Relaxed structures from a DFT study of gaseous Ti(SH); name: (sulfanyl)titanium

They can include metastable forms and fragments. An ion may have rearranged or come apart. Learned potentials proposed many of the starting structures.

The neutral form of Ti(SH) (1 H, 1 S and 1 Ti atoms, quartet), relaxed in ωB97X-D3(BJ):
3
pbc="F F F"
Ti 0.479 -1.086 1.178
S -0.763 0.23 -0.306
H 0.284 0.856 -0.872

The cation of Ti(SH) (1 H, 1 S and 1 Ti atoms, charge +1, triplet), relaxed in ωB97X-D3(BJ):
3
pbc="F F F"
Ti 0.457 -1.074 1.146
S -0.733 0.208 -0.272
H 0.276 0.865 -0.874

The anion of Ti(SH) (1 H, 1 S and 1 Ti atoms, charge -1, triplet), relaxed in ωB97X-D3(BJ):
3
pbc="F F F"
Ti 0.596 -1.087 1.206
S -0.813 0.238 -0.297
H 0.217 0.849 -0.909
